Relaxed structures: P63/mmc Mg(10-11) on R-3m CuCrO2(1-102)

4 cells of Mg(10-11) on 4 of CuCrO2(1-102), with [11-2-3] along [11-20]; the film is strained by −1.4% and −3.1% in the plane and +1.6% along its normal. The learned potential PET-MAD placed the film on the substrate, for up to three pairs of terminations. DFT then relaxed up to 6 Å on each side of the interface, with the rest of the substrate held and the rest of the film rigid, and the same atoms of each slab alone.

The interface (Cr32Cu32Mg40O64), relaxed in r2SCAN+rVV10:
168
Lattice="-5.9385 0 0 -2.9692 -11.924 0 0 0 43.2" pbc="T T F"
O -5.936 -8.02 6.574
O -2.967 -8.02 6.574
O -5.936 -2.058 6.574
O -2.967 -2.058 6.574
Cu -5.937 -6.253 7.144
Cu -2.968 -6.253 7.144
Cu -5.937 -0.291 7.144
Cu -2.968 -0.291 7.144
Cr -7.422 -9.028 7.162
Cr -4.452 -9.028 7.162
Cr -4.452 -3.066 7.162
Cr -1.483 -3.066 7.162
O -5.94 -10.39 7.538
O -2.97 -10.39 7.538
O -5.94 -4.428 7.538
O -2.97 -4.428 7.538
O -7.423 -8.771 9.079
O -4.453 -8.771 9.079
O -4.453 -2.808 9.079
O -1.484 -2.808 9.079
Cr -5.939 -9.996 9.52
Cr -2.97 -9.996 9.52
Cr -5.939 -4.034 9.52
Cr -2.97 -4.034 9.52
Cu -7.422 -6.995 9.572
Cu -4.453 -6.995 9.572
Cu -4.453 -1.033 9.572
Cu -1.483 -1.033 9.572
O -7.424 -11.184 10.053
O -4.455 -11.184 10.053
O -4.455 -5.222 10.053
O -1.486 -5.222 10.053
O -5.939 -9.51 11.465
O -2.969 -9.51 11.465
O -5.939 -3.548 11.465
O -2.969 -3.548 11.465
Cr -7.423 -10.725 11.979
Cr -4.454 -10.725 11.979
Cu -5.939 -7.744 11.979
Cu -2.969 -7.744 11.979
Cr -4.454 -4.763 11.979
Cr -1.485 -4.763 11.979
Cu -5.939 -1.782 11.979
Cu -2.969 -1.782 11.979
O -5.939 -5.978 12.494
O -2.969 -5.978 12.494
O -5.939 -0.016 12.494
O -2.969 -0.016 12.494
O -7.423 -10.206 13.896
O -4.454 -10.206 13.896
O -4.454 -4.244 13.896
O -1.485 -4.244 13.896
Cr -5.939 -11.421 14.411
Cr -2.969 -11.421 14.411
Cu -7.423 -8.441 14.411
Cu -4.454 -8.441 14.411
Cr -5.939 -5.46 14.411
Cr -2.969 -5.46 14.411
Cu -4.454 -2.479 14.411
Cu -1.485 -2.479 14.411
O -7.423 -6.675 14.926
O -4.454 -6.675 14.926
O -4.454 -0.713 14.926
O -1.485 -0.713 14.926
O -5.939 -10.903 16.328
O -2.969 -10.903 16.328
O -5.939 -4.941 16.328
O -2.969 -4.941 16.328
Cu -5.939 -9.137 16.843
Cu -2.969 -9.137 16.843
Cr -7.423 -6.156 16.843
Cr -4.454 -6.156 16.843
Cu -5.939 -3.175 16.843
Cu -2.969 -3.175 16.843
Cr -4.454 -0.194 16.843
Cr -1.485 -0.194 16.843
O -5.939 -7.371 17.357
O -2.969 -7.371 17.357
O -5.939 -1.409 17.357
O -2.969 -1.409 17.357
O -7.423 -11.6 18.76
O -4.454 -11.6 18.76
O -4.454 -5.638 18.76
O -1.485 -5.638 18.76
Cu -7.423 -9.834 19.274
Cu -4.454 -9.834 19.274
Cr -5.939 -6.853 19.274
Cr -2.969 -6.853 19.274
Cu -4.454 -3.872 19.274
Cu -1.485 -3.872 19.274
Cr -5.939 -0.891 19.274
Cr -2.969 -0.891 19.274
O -7.422 -8.066 19.782
O -4.453 -8.065 19.783
O -4.454 -2.106 19.778
O -1.486 -2.106 19.775
O -5.933 -6.344 21.192
O -2.96 -6.342 21.19
O -5.947 -0.392 21.192
O -2.977 -0.393 21.192
Cu -5.929 -10.541 21.686
Cu -2.974 -10.537 21.68
Cr -7.415 -7.565 21.705
Cr -4.443 -7.56 21.706
Cu -5.948 -4.58 21.697
Cu -2.964 -4.574 21.684
Cr -4.462 -1.622 21.695
Cr -1.497 -1.623 21.694
O -5.924 -8.772 22.193
O -2.964 -8.77 22.195
O -5.948 -2.825 22.207
O -2.982 -2.825 22.219
O -7.407 -6.998 23.605
O -4.44 -7.006 23.614
O -4.465 -1.056 23.6
O -1.51 -1.062 23.591
Cu -7.392 -11.176 23.99
Cu -4.461 -11.189 24.02
Cr -5.917 -8.231 24.148
Cu -1.457 -5.198 24.092
Cr -2.957 -8.228 24.161
Cu -4.521 -5.241 24.198
Cr -5.96 -2.203 24.169
Cr -2.989 -2.22 24.208
O -7.401 -9.444 24.605
O -4.448 -9.456 24.673
O -4.467 -3.472 24.913
O -1.5 -3.465 24.887
Mg -2.97 -4.012 26.367
Mg -5.932 -3.596 26.402
Mg -6.694 -6.487 26.503
Mg -5.107 -0.486 26.484
Mg -4.451 -9.924 26.611
Mg -7.447 -9.366 26.558
Mg -3.722 -6.954 26.789
Mg -2.107 -0.99 26.779
Mg -6.453 -11.059 28.887
Mg -5.746 -8.076 28.937
Mg -4.99 -5.091 28.884
Mg -4.196 -2.144 28.893
Mg -3.477 -11.772 29.236
Mg -2.792 -8.789 29.249
Mg -2.029 -5.78 29.207
Mg -1.249 -2.844 29.206
Mg -4.86 -9.828 31.36
Mg -4.118 -6.847 31.36
Mg -3.376 -3.866 31.36
Mg -2.633 -0.885 31.36
Mg -7.831 -10.637 31.75
Mg -7.089 -7.656 31.75
Mg -6.346 -4.675 31.75
Mg -5.604 -1.694 31.75
Mg -3.999 -11.645 33.819
Mg -3.256 -8.664 33.819
Mg -2.514 -5.683 33.819
Mg -1.772 -2.702 33.819
Mg -6.24 -9.485 34.212
Mg -5.497 -6.504 34.212
Mg -4.755 -3.523 34.212
Mg -4.013 -0.542 34.212
Mg -8.334 -10.478 36.321
Mg -7.592 -7.497 36.321
Mg -6.849 -4.516 36.321
Mg -6.107 -1.535 36.321
Mg -5.365 -11.334 36.647
Mg -4.622 -8.353 36.647
Mg -3.88 -5.372 36.647
Mg -3.138 -2.391 36.647

The strained slab of P63/mmc Mg(10-11) alone (Mg40), relaxed in r2SCAN+rVV10:
40
Lattice="-5.9385 0 0 -2.9692 -11.924 0 0 0 24" pbc="T T F"
Mg -7.315 -9.13 6.836
Mg -6.572 -6.15 6.839
Mg -5.83 -3.168 6.841
Mg -5.089 -0.187 6.839
Mg -4.345 -9.99 7.162
Mg -3.602 -7.009 7.165
Mg -2.859 -4.028 7.164
Mg -2.118 -1.047 7.161
Mg -6.441 -10.982 9.308
Mg -5.699 -8.002 9.309
Mg -4.956 -5.02 9.31
Mg -4.215 -2.038 9.311
Mg -3.487 -11.803 9.696
Mg -2.745 -8.823 9.694
Mg -2.002 -5.842 9.697
Mg -1.262 -2.86 9.696
Mg -4.86 -9.823 11.811
Mg -4.117 -6.842 11.811
Mg -3.375 -3.861 11.811
Mg -2.633 -0.88 11.811
Mg -7.831 -10.631 12.2
Mg -7.088 -7.65 12.2
Mg -6.346 -4.669 12.2
Mg -5.604 -1.688 12.2
Mg -3.998 -11.64 14.269
Mg -3.256 -8.659 14.269
Mg -2.514 -5.678 14.269
Mg -1.772 -2.697 14.269
Mg -6.239 -9.48 14.662
Mg -5.497 -6.499 14.662
Mg -4.755 -3.518 14.662
Mg -4.012 -0.537 14.662
Mg -8.334 -10.473 16.771
Mg -7.591 -7.492 16.771
Mg -6.849 -4.511 16.771
Mg -6.107 -1.53 16.771
Mg -5.364 -11.329 17.097
Mg -4.622 -8.348 17.097
Mg -3.88 -5.367 17.097
Mg -3.137 -2.385 17.097
